Relaxed structures from a DFT study of interstitial H near the interface of amorphous Al2O3 on amorphous InGaZnO4

They can include metastable forms and reference structures, such as a clean host or a free molecule. Learned potentials proposed many of the starting structures, and made any amorphous part.

A periodic cell (Al52Ga20HIn20O158Zn20, charge -1), relaxed in r2SCAN:
271
Lattice="11 0 0 0 11 0 0 0 25.6374" pbc="T T T"
O 7.662 9.504 0.115
O 0.288 9.948 0.245
Ga 7.868 3.645 0.484
In 2.787 4.008 0.512
Zn 3.596 0.565 0.611
Zn 6.981 0.234 0.658
O 5.75 7.487 0.783
O 6.017 3.117 1.107
In 3.638 7.654 1.066
O 1.468 7.81 1.143
In 9.421 9.088 1.071
O 7.696 5.384 1.165
O 4.036 5.503 1.285
In 0.267 6.147 1.254
Ga 5.887 5.709 1.387
Zn 0.038 3.002 1.545
O 9.137 2.92 1.629
H 9.861 5.255 1.641
O 3.339 9.88 1.572
O 0.429 1.031 1.733
O 3.269 2.205 1.651
Zn 1.466 9.765 1.851
O 1.294 4.357 2.184
O 5.829 0.254 2.363
O 8.774 10.7 2.419
Ga 5.735 2.099 2.55
O 9.429 7.7 2.675
Zn 8.49 5.879 2.901
Ga 10.354 0.377 3.059
O 4.247 7.798 3.133
O 6.268 5.77 3.244
Ga 2.841 2.05 3.422
Zn 8.807 2.942 3.529
O 0.356 9.768 3.487
In 4.273 9.935 3.472
O 0.942 6.696 3.622
O 7.128 2.104 3.804
O 4.593 2.716 3.912
Ga 1.378 4.86 3.99
Ga 10.649 8.026 4.005
O 2.872 0.373 4.131
Zn 4.938 4.736 4.143
In 7.384 10.945 4.127
Zn 2.774 7.19 4.21
O 9.267 4.636 4.274
O 1.682 2.998 4.449
O 10.085 1.526 4.478
In 6.004 7.45 4.488
O 3.156 5.274 4.641
O 5.962 9.502 4.592
Zn 1.56 10.22 5.023
O 7.89 7.008 5.24
O 2.871 8.839 5.179
Ga 5.711 2.417 5.517
O 8.783 10.07 5.476
Zn 0.101 2.967 5.676
O 6.141 4.214 5.652
O 10.698 8.149 5.813
O 0.811 4.905 5.889
O 6.651 0.937 5.98
In 8.239 5.066 6.008
O 5.002 6.836 6.236
In 2.761 4.037 6.407
In 9.732 0.579 6.481
O 4.116 2.309 6.596
In 8.716 8.292 6.714
O 0.804 10.775 6.736
Zn 0.284 6.521 6.76
O 9.702 2.642 7.043
In 3.787 8.293 6.976
Zn 2.702 0.925 7.106
O 1.465 2.529 7.205
O 4.123 10.398 7.332
Zn 5.628 5.38 7.424
O 9.454 6.307 7.471
O 1.713 7.664 7.653
In 6.318 10.832 7.675
O 7.436 4.463 7.854
O 7.043 8.855 7.872
Ga 0.78 9.286 7.861
O 3.961 4.494 8.062
O 8.415 0.422 8.158
In 8.058 2.563 8.515
O 6.046 1.882 8.648
Ga 4.375 2.7 8.557
O 10.082 9.037 8.602
In 0.224 3.042 8.818
O 3.286 1.169 9.126
Zn 8.573 5.507 9.071
O 4.154 8.336 9.089
Ga 3.841 10.227 9.241
O 5.884 6.116 9.294
O 1.906 9.762 9.331
O 10.904 1.12 9.57
Zn 2.217 7.623 9.621
O 9.433 3.792 9.67
In 6.267 8.146 9.674
O 5.647 10.411 9.854
O 1.687 3.88 10.015
In 9.31 10.932 10.008
Zn 1.602 0.507 10.11
Ga 9.962 7.892 10.124
O 8.296 7.064 10.24
Ga 4.654 5.263 10.336
O 4.527 3.395 10.395
O 0.461 6.919 10.393
Zn 6.071 1.297 10.56
O 8.024 1.515 10.593
O 3.168 6.387 10.769
Ga 2.867 2.977 11.198
O 9.748 9.363 11.287
In 1.199 5.309 11.593
O 2.174 1.365 11.695
In 9.192 2.83 11.72
O 3.376 9.342 11.8
O 5.889 8.462 11.948
O 5.417 5.907 12.015
Zn 7.51 6.259 11.962
Ga 4.213 7.487 11.96
O 5.184 1.216 12.241
O 10.962 3.651 12.251
Zn 5.011 10.312 12.332
O 8.112 4.516 12.374
O 2.829 4.208 12.54
O 10.111 1.036 12.737
Ga 0.931 1.236 13.027
Ga 9.799 8.926 13.086
O 8.306 7.737 13.197
Ga 2.293 9.107 13.304
Zn 4.352 4.866 13.418
O 0.549 8.263 13.391
O 3.251 7.341 13.491
O 0.582 5.598 13.625
Ga 5.927 2.016 13.677
O 7.781 2.159 13.737
Ga 6.697 8.427 13.748
O 1.533 10.729 13.901
O 5.876 3.821 14.011
Al 0.075 3.973 14.04
Al 7.757 4.037 14.033
O 6.261 10.182 14.035
O 1.001 2.488 14.319
Al 0.658 6.973 14.625
O 9.501 9.923 14.577
In 9.316 1.058 14.764
O 9.446 3.768 14.811
O 7.482 5.566 14.997
O 3.135 9.222 15.083
O 5.746 7.589 15.192
O 4.139 5.682 15.319
Al 3.658 7.494 15.302
O 5.33 1.432 15.366
O 10.22 7.227 15.591
Al 1.967 10.421 15.64
Al 6.199 10.911 15.646
O 1.987 6.764 15.718
O 3.088 3.388 15.807
Al 5.845 5.665 15.792
Al 8.654 6.477 16.019
Al 9.843 8.964 16.045
Al 1.422 2.504 16.062
O 0.679 4.25 16.052
Al 2.463 5.036 16.053
O 7.843 0.287 16.194
O 2.267 0.986 16.29
O 8.196 8.234 16.32
O 10.551 1.856 16.449
Al 4.61 2.748 16.396
O 0.481 9.654 16.353
Al 9.838 3.559 16.641
O 5.765 4.085 16.755
O 5.539 9.729 16.761
Al 6.525 8.199 16.897
O 8.948 5.126 17.148
O 8.093 2.783 17.197
O 6.681 6.37 17.325
O 3.975 7.641 17.262
Al 7.313 4.302 17.588
Al 7.913 1.131 17.747
O 2.736 10.141 17.665
O 2.537 5.195 17.822
Al 4.199 9.289 17.814
O 4.304 1.922 17.907
O 1.551 2.568 18.038
Al 2.645 1.038 18.126
Al 0.995 9.565 18.066
Al 2.747 6.856 18.309
O 10.325 3.495 18.478
O 1.385 7.926 18.527
O 10.198 9.073 18.536
O 6.497 0.509 18.603
Al 10.898 1.777 18.627
Al 1.178 4.293 18.619
O 9.336 0.797 18.731
O 6.772 8.48 18.668
O 0.881 0.193 18.809
O 0.132 5.725 18.867
Al 7.228 6.77 19.111
Al 9.482 5.016 19.232
O 7.513 4.705 19.295
O 8.962 6.806 19.324
Al 10.715 7.414 19.262
Al 5.13 1.482 19.441
O 4.563 9.308 19.588
Al 9.494 10.285 19.633
Al 6.397 9.932 19.756
O 3.344 0.855 19.854
O 3.466 6.721 19.917
O 1.925 4.233 20.303
O 5.936 6.344 20.253
O 0.462 1.912 20.429
O 6.009 2.766 20.41
O 8.006 10.153 20.475
Al 0.99 0.187 20.701
Al 6.185 4.593 20.729
Al 4.862 7.732 20.691
O 5.568 0.3 20.822
O 2.076 9.731 20.813
Al 3.771 10.437 20.92
O 9.832 4.67 20.96
Al 2.981 5.462 21.048
O 0.14 7.456 20.981
O 10.455 10.357 21.062
Al 1.333 3.001 21.444
O 6.245 8.711 21.383
O 4.413 4.559 21.629
Al 6.633 1.585 21.776
Al 0.112 5.77 21.834
Al 1.686 8.163 21.758
O 3.661 8.231 21.973
O 1.883 6.306 22.139
Al 7.611 9.563 22.1
O 8.256 2.309 22.225
O 7.239 4.909 22.171
O 2.725 2.395 22.411
Al 8.866 4.156 22.374
O 1.021 0.443 22.503
O 0.619 4.045 22.632
O 3.868 10.884 22.728
O 6.987 0.04 22.919
Al 4.158 3.302 22.858
Al 10.614 10.232 22.856
O 5.561 2.24 23.041
O 9.072 9.033 22.975
O 9.876 5.955 23.111
Al 2.489 0.831 23.274
O 0.782 8.859 23.261
Al 4.181 7.909 23.612
Al 6.595 5.661 23.672
O 5.075 6.448 23.68
Al 5.375 10.839 23.685
Al 9.311 7.438 23.802
Al 8.817 1.797 23.869
O 10.047 0.524 24.147
O 9.422 3.535 24.06
O 7.611 7.074 24.222
O 5.414 9.122 24.174
Al 0.166 3.978 24.309
O 4.057 3.375 24.624
O 6.695 4.226 24.671
O 2.857 8.095 24.74
O 2.162 0.545 24.941
Al 5.758 2.623 24.903
Al 1.066 8.441 25.006
Al 6.618 8.246 25.136
O 5.243 0.781 25.195
O 7.6 1.831 25.17
O 1.151 5.134 25.225
O 0.582 2.583 25.309
O 10.312 7.666 25.267
Al 0.454 0.774 25.472

A periodic cell (Al52Ga20HIn20O158Zn20, charge -1), relaxed in r2SCAN:
271
Lattice="11 0 0 0 11 0 0 0 25.6374" pbc="T T T"
O 7.638 9.494 0.122
O 0.227 9.93 0.197
Ga 8.097 3.611 0.453
In 2.704 4.07 0.502
Zn 3.567 0.617 0.635
H 6.983 5.604 0.612
Zn 6.972 0.23 0.667
O 5.563 7.712 0.849
O 6.169 3.142 1.124
O 9.067 5.148 1.125
In 10.967 6.118 1.145
In 3.465 7.729 1.146
O 1.322 7.786 1.146
In 9.397 9.065 1.057
Ga 5.692 5.884 1.328
O 3.872 5.574 1.386
O 3.16 2.284 1.627
Zn 10.987 2.919 1.577
O 3.271 9.933 1.636
O 0.449 0.941 1.732
O 9.105 2.551 1.678
Zn 1.388 9.819 1.825
O 0.984 4.471 2.173
O 5.848 0.278 2.387
O 9.599 7.512 2.547
O 8.77 10.572 2.488
Ga 5.859 2.125 2.555
Zn 8.419 5.793 2.885
Ga 10.323 0.356 3.058
O 6.369 5.801 3.123
O 4.262 7.799 3.184
Ga 2.881 2.073 3.421
O 0.342 9.753 3.504
In 4.266 9.949 3.51
Zn 8.871 2.909 3.551
O 1.032 6.734 3.71
O 7.167 2.114 3.876
O 4.64 2.736 3.859
Ga 1.353 4.896 3.965
Ga 10.702 7.992 3.978
Zn 4.989 4.754 4.061
O 2.901 0.423 4.191
In 7.381 10.943 4.173
O 9.284 4.618 4.268
Zn 2.834 7.18 4.311
O 1.668 3.034 4.369
O 10.117 1.49 4.499
In 6.02 7.454 4.476
O 3.194 5.239 4.595
O 5.959 9.506 4.621
Zn 1.552 10.236 5.01
O 7.903 7.011 5.212
O 2.89 8.883 5.201
Ga 5.75 2.447 5.497
O 8.767 10.082 5.526
O 6.164 4.26 5.594
Zn 0.14 2.953 5.657
O 10.673 8.137 5.79
O 0.834 4.906 5.89
O 6.653 0.957 6.011
In 8.266 5.071 6.001
O 4.994 6.844 6.217
In 2.789 4.056 6.377
In 9.758 0.576 6.512
O 4.15 2.342 6.568
Zn 0.294 6.531 6.74
In 8.72 8.291 6.714
O 0.812 10.774 6.737
O 9.728 2.652 7.04
In 3.814 8.321 6.986
Zn 2.748 0.935 7.066
O 1.498 2.528 7.171
O 4.147 10.419 7.343
Zn 5.636 5.394 7.407
O 9.456 6.303 7.461
O 1.724 7.675 7.644
In 6.338 10.841 7.695
O 7.433 4.461 7.832
O 7.043 8.853 7.875
Ga 0.793 9.296 7.868
O 3.971 4.509 8.051
O 8.428 0.431 8.183
In 8.066 2.568 8.51
Ga 4.383 2.716 8.546
O 10.093 9.036 8.598
O 6.052 1.898 8.658
In 0.235 3.054 8.783
O 3.294 1.189 9.113
Zn 8.563 5.511 9.062
O 4.164 8.349 9.093
Ga 3.849 10.245 9.248
O 5.894 6.122 9.285
O 1.919 9.774 9.335
O 10.909 1.131 9.539
Zn 2.221 7.627 9.613
O 9.438 3.802 9.658
In 6.274 8.152 9.682
O 5.652 10.424 9.869
O 1.679 3.891 10.004
In 9.319 10.962 10.045
Zn 1.608 0.531 10.085
Ga 9.965 7.901 10.119
O 8.301 7.066 10.238
Ga 4.659 5.274 10.326
O 4.523 3.408 10.388
O 0.465 6.931 10.395
Zn 6.065 1.322 10.566
O 8.019 1.537 10.601
O 3.171 6.393 10.761
Ga 2.861 2.989 11.186
O 9.742 9.366 11.289
In 1.192 5.316 11.592
O 2.167 1.376 11.683
In 9.191 2.855 11.71
O 3.376 9.344 11.803
O 5.887 8.465 11.949
O 5.414 5.913 12.011
Zn 7.506 6.269 11.962
Ga 4.209 7.492 11.96
O 5.175 1.223 12.244
O 10.96 3.659 12.253
Zn 5.011 10.317 12.326
O 8.102 4.525 12.377
O 2.819 4.215 12.533
O 10.1 1.038 12.715
Ga 0.921 1.242 13.013
Ga 9.79 8.928 13.089
O 8.296 7.74 13.2
Ga 2.284 9.107 13.299
Zn 4.342 4.873 13.412
O 0.538 8.267 13.395
O 3.243 7.34 13.489
O 0.57 5.605 13.626
Ga 5.915 2.02 13.683
O 7.769 2.164 13.744
Ga 6.687 8.429 13.755
O 1.522 10.733 13.888
O 5.863 3.827 14.012
Al 0.065 3.979 14.047
Al 7.745 4.042 14.034
O 6.249 10.183 14.039
O 0.982 2.484 14.315
Al 0.641 6.977 14.63
O 9.486 9.926 14.579
In 9.304 1.059 14.756
O 9.431 3.778 14.812
O 7.465 5.569 15.001
O 3.115 9.221 15.083
O 5.727 7.59 15.193
O 4.122 5.68 15.32
Al 3.642 7.493 15.302
O 5.314 1.433 15.369
O 10.203 7.23 15.597
Al 1.945 10.424 15.629
O 1.971 6.764 15.72
Al 6.184 10.912 15.65
O 3.068 3.385 15.808
Al 5.827 5.663 15.793
O 0.662 4.25 16.044
Al 8.637 6.477 16.024
Al 1.4 2.501 16.06
Al 2.445 5.034 16.055
Al 9.821 8.968 16.052
O 7.828 0.287 16.196
O 2.245 0.983 16.289
O 8.174 8.235 16.317
O 0.464 9.655 16.347
O 10.528 1.857 16.439
Al 4.591 2.747 16.396
Al 9.817 3.558 16.643
O 5.745 4.083 16.758
O 5.519 9.73 16.764
Al 6.504 8.198 16.898
O 8.073 2.786 17.203
O 8.93 5.126 17.155
O 6.66 6.369 17.327
O 3.954 7.64 17.268
Al 7.29 4.304 17.595
Al 7.899 1.133 17.748
O 2.719 10.141 17.671
O 2.513 5.192 17.824
Al 4.18 9.288 17.819
O 4.279 1.918 17.905
O 1.528 2.564 18.037
Al 2.622 1.035 18.123
Al 0.975 9.562 18.059
Al 2.722 6.854 18.312
O 10.307 3.491 18.482
O 1.357 7.923 18.523
O 10.172 9.071 18.523
O 6.479 0.519 18.604
Al 10.882 1.776 18.643
Al 1.164 4.287 18.634
O 9.321 0.797 18.734
O 6.75 8.482 18.668
O 0.863 0.186 18.811
O 0.115 5.716 18.89
Al 7.202 6.769 19.115
Al 9.457 5.011 19.24
O 7.483 4.711 19.303
O 8.94 6.804 19.323
Al 10.692 7.411 19.265
Al 5.107 1.496 19.438
O 4.539 9.314 19.597
Al 9.475 10.281 19.63
Al 6.377 9.934 19.756
O 3.31 0.87 19.861
O 3.425 6.723 19.926
O 1.926 4.214 20.31
O 5.9 6.352 20.251
O 0.46 1.904 20.437
O 5.957 2.787 20.419
O 7.987 10.155 20.475
Al 0.989 0.173 20.698
Al 6.148 4.611 20.749
Al 4.827 7.736 20.701
O 5.545 0.314 20.817
O 2.083 9.713 20.826
Al 3.76 10.462 20.916
O 9.79 4.658 20.965
O 0.111 7.451 20.986
Al 2.95 5.463 21.065
O 10.45 10.345 21.051
O 6.215 8.721 21.378
Al 1.331 2.99 21.459
O 4.386 4.588 21.68
Al 6.59 1.604 21.777
Al 0.062 5.758 21.838
Al 1.67 8.142 21.767
O 3.642 8.155 22.018
Al 7.576 9.571 22.101
O 8.215 2.317 22.199
O 7.19 4.937 22.19
O 1.833 6.284 22.151
Al 8.818 4.165 22.392
O 1.023 0.43 22.495
O 2.712 2.419 22.482
O 0.588 4.034 22.629
O 3.859 10.891 22.722
Al 10.601 10.211 22.841
O 6.967 0.056 22.917
Al 4.151 3.332 22.923
O 9.037 9.02 22.959
O 5.543 2.251 23.071
O 9.792 5.932 23.099
Al 2.478 0.821 23.282
O 0.752 8.838 23.255
Al 6.594 5.64 23.749
Al 4.153 7.885 23.669
Al 5.356 10.865 23.699
Al 8.78 1.743 23.818
Al 9.243 7.427 23.783
O 5.067 6.43 23.852
O 9.421 3.464 24.049
O 10.037 0.504 24.105
O 5.386 9.139 24.142
Al 0.137 3.921 24.301
O 7.566 7.089 24.281
O 6.896 4.152 24.642
O 4.122 3.47 24.69
O 2.804 8.1 24.767
O 2.146 0.523 24.947
Al 5.838 2.643 24.942
Al 1.014 8.415 25.003
O 5.22 0.801 25.22
O 7.614 1.764 25.15
O 1.052 5.131 25.213
O 10.257 7.64 25.235
Al 6.535 8.269 25.165
O 0.567 2.558 25.332
Al 0.429 0.748 25.45

A periodic cell (Al52Ga20HIn20O158Zn20, charge -1), relaxed in r2SCAN:
271
Lattice="11 0 0 0 11 0 0 0 25.6374" pbc="T T T"
Ga 8.273 3.722 0.297
O 0.192 9.889 0.251
In 2.564 3.941 0.518
O 5.542 7.17 0.496
Zn 6.925 0.345 0.657
Zn 3.522 0.523 0.665
Ga 5.668 5.335 1.052
O 9.004 5.25 1.07
In 10.948 6.125 1.14
In 3.515 7.505 1.086
O 1.373 7.709 1.138
In 9.174 8.918 1.089
O 5.849 3.235 1.164
H 7.74 7.728 1.239
O 3.818 5.362 1.387
O 3.081 2.187 1.642
O 9.046 2.599 1.6
Zn 10.953 2.878 1.647
O 3.293 9.816 1.611
O 0.391 0.949 1.756
Zn 1.399 9.639 1.815
O 0.917 4.459 2.193
O 5.81 0.287 2.33
O 8.772 10.511 2.516
Ga 5.783 2.115 2.558
O 9.786 7.405 2.622
O 6.409 5.587 2.832
Zn 8.469 5.831 2.897
Ga 10.345 0.249 3.08
O 4.344 7.712 3.074
Ga 2.846 2.017 3.438
Zn 8.844 2.865 3.497
O 0.421 9.716 3.531
In 4.275 9.883 3.473
O 7.141 2.083 3.821
O 1.191 6.721 3.779
O 4.597 2.686 3.886
Zn 5.021 4.695 3.934
Ga 1.384 4.874 3.968
Ga 10.841 7.944 4.015
In 7.388 10.918 4.147
O 2.942 0.374 4.198
O 9.329 4.541 4.245
Zn 2.999 7.096 4.336
In 6.078 7.349 4.272
O 1.638 3 4.364
O 10.09 1.44 4.479
O 6.018 9.413 4.487
O 3.25 5.148 4.584
Zn 1.628 10.191 5.035
O 7.929 6.913 5.057
O 2.994 8.843 5.145
Ga 5.737 2.425 5.485
O 6.181 4.239 5.518
O 8.759 10.052 5.525
Zn 0.121 2.949 5.642
O 10.696 8.124 5.818
O 0.86 4.888 5.902
O 6.635 0.919 5.969
In 8.28 4.994 5.954
O 5.057 6.831 6.099
In 2.806 4.026 6.381
In 9.783 0.54 6.489
O 4.168 2.322 6.591
In 8.691 8.232 6.621
O 0.842 10.744 6.732
Zn 0.309 6.508 6.751
In 3.907 8.302 6.948
O 9.741 2.622 7.031
Zn 2.757 0.92 7.085
O 1.508 2.506 7.171
Zn 5.649 5.388 7.342
O 4.172 10.402 7.323
O 9.423 6.284 7.403
O 1.768 7.66 7.62
In 6.371 10.821 7.675
O 7.431 4.424 7.788
O 7.047 8.81 7.82
Ga 0.814 9.265 7.866
O 4.006 4.506 8.037
O 8.449 0.413 8.161
In 8.089 2.55 8.507
Ga 4.417 2.705 8.552
O 10.122 9.032 8.62
O 6.081 1.875 8.66
In 0.249 3.039 8.783
Zn 8.535 5.506 9.025
O 3.328 1.166 9.118
O 4.202 8.325 9.06
O 5.93 6.109 9.244
Ga 3.879 10.221 9.226
O 1.952 9.756 9.328
O 10.945 1.12 9.556
O 9.443 3.803 9.644
Zn 2.253 7.603 9.582
In 6.309 8.14 9.665
O 5.696 10.39 9.832
O 1.689 3.89 10.002
In 9.358 10.928 10.01
Zn 1.646 0.507 10.102
Ga 9.987 7.892 10.131
O 8.319 7.056 10.23
Ga 4.688 5.278 10.301
O 4.537 3.412 10.38
O 0.488 6.916 10.382
Zn 6.111 1.269 10.563
O 8.062 1.508 10.593
O 3.201 6.397 10.751
Ga 2.878 2.997 11.184
O 9.755 9.357 11.302
In 1.202 5.314 11.595
O 2.18 1.387 11.692
In 9.203 2.844 11.715
O 3.39 9.351 11.809
O 5.439 5.915 11.991
Zn 7.528 6.269 11.966
Ga 4.228 7.495 11.958
O 5.903 8.471 11.956
O 5.211 1.214 12.238
O 10.968 3.661 12.262
O 8.124 4.524 12.386
Zn 5.016 10.315 12.362
O 2.836 4.225 12.53
O 10.117 1.048 12.75
Ga 0.939 1.257 13.031
Ga 9.801 8.935 13.105
O 8.308 7.742 13.213
Ga 2.299 9.114 13.31
Zn 4.357 4.891 13.413
O 0.553 8.276 13.41
O 3.27 7.348 13.495
O 0.578 5.612 13.631
Ga 5.926 2.027 13.685
O 7.78 2.171 13.759
Ga 6.696 8.431 13.765
O 1.543 10.746 13.902
O 5.873 3.834 14.005
Al 7.753 4.05 14.045
Al 0.071 3.988 14.056
O 6.255 10.186 14.056
O 0.997 2.502 14.334
Al 0.651 6.982 14.641
O 9.494 9.928 14.601
In 9.31 1.061 14.776
O 9.44 3.794 14.83
O 7.47 5.577 15.019
O 3.13 9.231 15.091
O 5.74 7.604 15.213
O 4.133 5.693 15.335
Al 3.657 7.506 15.316
O 5.316 1.444 15.374
O 10.213 7.235 15.611
Al 1.964 10.435 15.645
O 1.984 6.777 15.729
Al 6.184 10.921 15.663
O 3.078 3.403 15.833
Al 5.834 5.684 15.817
Al 8.646 6.487 16.038
Al 1.413 2.52 16.081
O 0.672 4.268 16.068
Al 2.458 5.053 16.083
Al 9.838 8.973 16.077
O 7.825 0.303 16.214
O 2.254 0.997 16.308
O 8.188 8.241 16.348
Al 4.597 2.754 16.414
O 0.483 9.662 16.364
O 10.535 1.87 16.462
Al 9.818 3.57 16.657
O 5.749 4.095 16.767
O 5.529 9.743 16.786
Al 6.517 8.216 16.93
O 8.071 2.797 17.23
O 8.922 5.137 17.178
O 3.964 7.658 17.294
O 6.649 6.389 17.355
Al 7.281 4.311 17.622
O 2.738 10.156 17.691
Al 7.891 1.142 17.771
O 4.291 1.931 17.93
O 2.522 5.216 17.857
Al 4.199 9.303 17.859
Al 2.63 1.05 18.149
O 1.538 2.587 18.054
Al 0.994 9.584 18.08
Al 2.74 6.878 18.348
O 10.311 3.511 18.487
O 10.181 9.096 18.538
O 6.477 0.524 18.638
Al 10.88 1.79 18.634
Al 1.148 4.309 18.638
O 1.372 7.945 18.551
O 9.319 0.806 18.745
O 6.751 8.503 18.706
O 0.875 0.214 18.812
O 0.106 5.75 18.863
Al 7.197 6.786 19.144
Al 9.452 5.046 19.213
O 7.468 4.741 19.326
O 8.937 6.835 19.324
Al 10.694 7.437 19.268
Al 5.11 1.505 19.473
O 4.551 9.334 19.638
Al 9.465 10.295 19.652
Al 6.374 9.959 19.805
O 3.324 0.88 19.892
O 3.443 6.753 19.969
O 1.848 4.255 20.348
O 5.936 6.387 20.332
O 0.44 1.923 20.434
O 5.986 2.799 20.437
O 7.985 10.179 20.519
Al 0.978 0.206 20.707
Al 6.137 4.622 20.789
Al 4.839 7.754 20.79
O 2.054 9.755 20.828
O 5.552 0.349 20.87
O 9.775 4.702 20.936
O 0.113 7.472 20.993
Al 3.75 10.456 20.966
Al 2.932 5.477 21.067
O 10.446 10.377 21.065
Al 1.282 2.999 21.482
O 6.204 8.779 21.459
O 4.354 4.545 21.588
Al 6.575 1.664 21.821
Al 0.051 5.784 21.822
Al 1.663 8.184 21.786
O 3.607 8.297 22.028
O 8.245 2.354 22.227
O 1.821 6.288 22.172
Al 7.581 9.624 22.158
O 7.174 4.876 22.294
Al 8.855 4.217 22.39
O 1.005 0.479 22.512
O 2.677 2.463 22.509
O 0.437 3.984 22.646
O 3.871 10.946 22.773
Al 4.121 3.392 22.912
Al 10.597 10.251 22.859
O 6.962 0.131 22.989
O 9.068 9.075 22.962
O 5.597 2.446 23.113
O 9.75 5.946 23.064
Al 2.461 0.854 23.317
O 0.758 8.88 23.267
O 4.984 6.422 23.433
Al 6.549 5.807 23.695
Al 4.151 7.909 23.666
Al 8.686 1.725 23.841
Al 9.255 7.466 23.759
Al 5.35 10.805 23.776
O 9.991 0.549 24.143
O 9.306 3.542 24.182
O 7.547 7.209 24.181
Al 0.091 3.905 24.34
O 5.359 9.11 24.285
O 4.035 3.514 24.681
O 2.79 8.036 24.756
O 2.104 0.512 24.969
Al 5.686 2.683 25
Al 0.998 8.406 25.013
O 7.478 2.009 25.142
O 6.659 4.645 25.084
O 5.153 0.857 25.213
O 1.003 5.115 25.213
O 10.274 7.621 25.205
Al 6.636 8.285 25.318
O 0.544 2.548 25.363
Al 0.39 0.707 25.513
O 7.597 9.759 25.565
